Relaxed structures: Fm-3m HfO2(110) on Fddd InOF(101)

3 cells of HfO2(110) on 1 of InOF(101), with [1-1-2] along [10-1]; the film is strained by +0.6% and −3.9% in the plane and +2.0% along its normal. The learned potential PET-MAD placed the film on the substrate, for up to three pairs of terminations. DFT then relaxed up to 6 Å on each side of the interface, with the rest of the substrate held and the rest of the film rigid, and the same atoms of each slab alone.

The interface (28 F, 33 Hf, 28 In and 94 O atoms), relaxed in r2SCAN+rVV10:
183
Lattice="6.2058 0 0 0 8.3899 0 0 0 53.76" pbc="T T F"
F 1.407 7.461 7.148
O 1.524 2.11 7.735
O 4.692 8.335 7.76
F 4.142 5.061 8.098
F 0.924 5.066 8.178
In 2.68 0.334 8.35
In 5.905 6.764 8.407
In 2.551 3.737 8.537
In 5.845 1.601 8.58
O 3.877 2.126 9.206
O 0.791 0.035 9.407
F 3.122 7.164 9.822
F 0.128 3.18 9.964
O 5.745 6.26 10.516
O 2.623 4.21 10.594
F 5.34 1.059 11.39
In 3.798 2.514 11.366
In 0.668 4.62 11.429
In 3.789 5.898 11.371
In 0.7 7.971 11.415
F 2.329 0.997 11.457
O 4.914 4.21 12.182
O 1.826 6.287 12.191
F 1.24 3.146 12.84
F 4.343 7.341 12.84
O 0.642 0 13.497
O 3.745 2.098 13.497
In 4.895 0.418 14.29
In 1.792 1.679 14.29
In 4.895 3.776 14.29
F 0.24 5.244 14.29
F 3.343 5.244 14.29
In 1.792 6.711 14.29
O 2.942 0 15.083
O 6.045 2.098 15.083
F 2.344 3.146 15.74
F 5.447 7.341 15.74
O 4.848 4.195 16.397
O 1.745 6.292 16.397
F 1.344 1.049 17.19
F 4.447 1.049 17.19
In 5.998 2.516 17.19
In 2.895 4.613 17.19
In 5.998 5.874 17.19
In 2.895 7.971 17.19
O 0.943 4.195 17.983
O 4.045 6.292 17.983
F 3.447 3.146 18.64
F 0.344 7.341 18.64
O 2.849 0 19.297
O 5.952 2.098 19.297
In 0.896 0.418 20.09
In 3.999 1.679 20.09
In 0.896 3.776 20.09
F 2.447 5.244 20.09
F 5.55 5.244 20.09
In 3.999 6.711 20.09
O 5.149 0 20.883
O 2.046 2.098 20.883
F 4.551 3.146 21.54
F 1.448 7.341 21.54
O 0.831 4.195 22.181
O 4.021 6.236 22.164
F 0.538 0.925 22.902
In 2.022 5.834 22.89
In 1.938 2.543 23.006
In 5.147 7.929 22.97
F 3.508 1.016 23.128
In 5.092 4.565 23.084
O 0.113 6.253 23.822
O 3.098 4.234 23.883
F 5.599 2.893 24.248
F 2.795 7.16 24.306
O 5.089 0.001 25.068
O 1.83 2.161 25.054
In 3.058 0.49 25.476
F 4.968 4.96 25.739
In 6.104 6.741 25.893
In 0.015 1.67 25.955
In 3.13 3.958 26.053
O 4.054 2.082 26.433
F 1.067 4.304 26.498
O 1.346 8.177 26.455
F 2.904 6.082 26.698
O 6.203 2.297 27.946
O 0.039 6.436 27.946
O 4.239 8.069 28.053
O 4.176 3.917 28.261
Hf 2.113 7.23 28.331
Hf 4.1 1.78 28.52
Hf 0.1 4.344 28.458
O 2.222 0.958 28.556
O 1.933 5.163 28.884
Hf 5.18 7.363 29.753
O 5.225 1.086 30.1
Hf 3.394 4.571 30.146
O 5.315 5.33 30.131
O 3.229 6.794 30.11
O 0.96 7.782 30.081
Hf 1.21 1.527 30.225
O 3.112 2.537 30.23
O 0.635 3.466 30.167
O 2.341 0.804 31.887
O 2.346 4.966 31.895
Hf 4.372 1.549 32.049
O 4.448 3.68 31.994
Hf 0.182 4.379 32.03
Hf 2.221 7.124 32.023
O 4.516 7.822 31.956
O 0.258 2.108 32.09
O 0.351 6.38 32.172
O 5.344 0.915 33.823
Hf 1.21 1.587 33.823
O 3.283 2.26 33.824
O 1.207 3.712 33.823
Hf 3.279 4.383 33.823
O 5.351 5.056 33.824
O 3.275 6.508 33.823
Hf 5.347 7.18 33.823
O 1.214 7.853 33.824
O 2.241 0.915 35.64
Hf 4.313 1.587 35.639
O 0.18 2.26 35.64
O 4.31 3.712 35.64
Hf 0.176 4.383 35.639
O 2.249 5.056 35.64
O 0.172 6.508 35.64
Hf 2.245 7.18 35.639
O 4.317 7.853 35.64
O 5.344 0.915 37.456
Hf 1.21 1.587 37.456
O 3.283 2.26 37.457
O 1.207 3.712 37.456
Hf 3.279 4.383 37.456
O 5.351 5.056 37.457
O 3.275 6.508 37.456
Hf 5.347 7.18 37.456
O 1.214 7.853 37.457
O 2.241 0.915 39.273
Hf 4.313 1.587 39.273
O 0.18 2.26 39.273
O 4.31 3.712 39.273
Hf 0.176 4.383 39.273
O 2.249 5.056 39.273
O 0.172 6.508 39.273
Hf 2.245 7.18 39.273
O 4.317 7.853 39.273
O 5.344 0.915 41.089
Hf 1.21 1.587 41.089
O 3.283 2.26 41.09
O 1.207 3.712 41.089
Hf 3.279 4.383 41.089
O 5.351 5.056 41.09
O 3.275 6.508 41.089
Hf 5.347 7.18 41.089
O 1.214 7.853 41.09
Hf 4.315 1.582 42.837
Hf 0.178 4.378 42.837
Hf 2.246 7.175 42.837
O 2.261 0.903 42.906
O 0.197 2.248 42.91
O 4.329 3.699 42.906
O 2.266 5.045 42.91
O 0.192 6.496 42.906
O 4.334 7.841 42.91
O 5.337 0.917 44.717
O 3.26 2.28 44.724
O 1.199 3.714 44.717
O 5.329 5.077 44.724
O 3.268 6.511 44.717
O 1.191 7.873 44.724
Hf 1.204 1.594 44.894
Hf 3.273 4.39 44.894
Hf 5.341 7.187 44.894
Hf 4.306 1.592 46.322
Hf 0.169 4.388 46.322
Hf 2.238 7.185 46.322
O 2.285 0.893 46.591
O 0.139 2.282 46.583
O 4.353 3.689 46.591
O 2.208 5.079 46.583
O 0.216 6.486 46.591
O 4.276 7.875 46.583

The strained slab of Fm-3m HfO2(110) alone (33 Hf and 66 O atoms), relaxed in r2SCAN+rVV10:
99
Lattice="6.2058 0 0 0 8.3899 0 0 0 32" pbc="T T F"
O 1.937 1.117 6.799
O 4.006 3.913 6.799
O 6.074 6.71 6.799
O 5.991 2.525 6.874
O 1.854 5.321 6.874
O 3.922 8.118 6.874
Hf 3.906 1.849 7.141
Hf 5.975 4.646 7.141
Hf 1.838 7.442 7.141
Hf 0.855 1.834 8.469
Hf 2.923 4.631 8.469
Hf 4.992 7.427 8.469
O 2.829 2.565 8.699
O 4.898 5.362 8.699
O 0.761 8.158 8.699
O 4.926 1.2 8.754
O 0.789 3.996 8.754
O 2.858 6.793 8.754
O 0.364 2.147 10.565
O 2.432 4.943 10.565
O 4.501 7.74 10.565
O 2.43 0.781 10.7
Hf 4.32 1.556 10.743
O 4.498 3.578 10.699
Hf 0.183 4.353 10.743
O 0.361 6.375 10.7
Hf 2.252 7.15 10.743
O 5.349 0.918 12.457
Hf 1.215 1.59 12.456
O 3.288 2.263 12.457
O 1.211 3.715 12.457
Hf 3.284 4.386 12.456
O 5.356 5.06 12.457
O 3.28 6.511 12.457
Hf 5.352 7.183 12.456
O 1.219 7.856 12.457
O 2.246 0.918 14.273
Hf 4.318 1.59 14.273
O 0.185 2.263 14.274
O 4.314 3.715 14.273
Hf 0.181 4.386 14.273
O 2.253 5.06 14.274
O 0.177 6.511 14.273
Hf 2.249 7.183 14.273
O 4.322 7.856 14.274
O 5.349 0.918 16.09
Hf 1.215 1.59 16.09
O 3.288 2.263 16.09
O 1.211 3.715 16.09
Hf 3.284 4.386 16.09
O 5.356 5.06 16.09
O 3.28 6.511 16.09
Hf 5.352 7.183 16.09
O 1.219 7.856 16.09
O 2.246 0.918 17.906
Hf 4.318 1.59 17.906
O 0.185 2.263 17.907
O 4.314 3.715 17.906
Hf 0.181 4.386 17.906
O 2.253 5.06 17.907
O 0.177 6.511 17.906
Hf 2.249 7.183 17.906
O 4.322 7.856 17.907
O 5.349 0.918 19.723
Hf 1.215 1.59 19.723
O 3.288 2.263 19.723
O 1.211 3.715 19.723
Hf 3.284 4.386 19.723
O 5.356 5.06 19.723
O 3.28 6.511 19.723
Hf 5.352 7.183 19.723
O 1.219 7.856 19.723
O 2.265 0.906 21.539
Hf 4.319 1.585 21.471
O 0.202 2.252 21.543
O 4.334 3.703 21.539
Hf 0.182 4.382 21.471
O 2.271 5.048 21.543
O 0.197 6.499 21.539
Hf 2.251 7.178 21.471
O 4.339 7.845 21.543
O 5.341 0.921 23.351
O 3.265 2.283 23.358
O 1.204 3.717 23.351
O 5.333 5.08 23.358
O 3.273 6.514 23.351
O 1.196 7.877 23.358
Hf 1.209 1.597 23.528
Hf 3.278 4.393 23.528
Hf 5.346 7.19 23.528
Hf 4.311 1.595 24.956
Hf 0.174 4.391 24.956
Hf 2.242 7.188 24.956
O 2.289 0.896 25.224
O 0.144 2.285 25.216
O 4.358 3.692 25.224
O 2.212 5.082 25.216
O 0.221 6.489 25.224
O 4.281 7.878 25.216
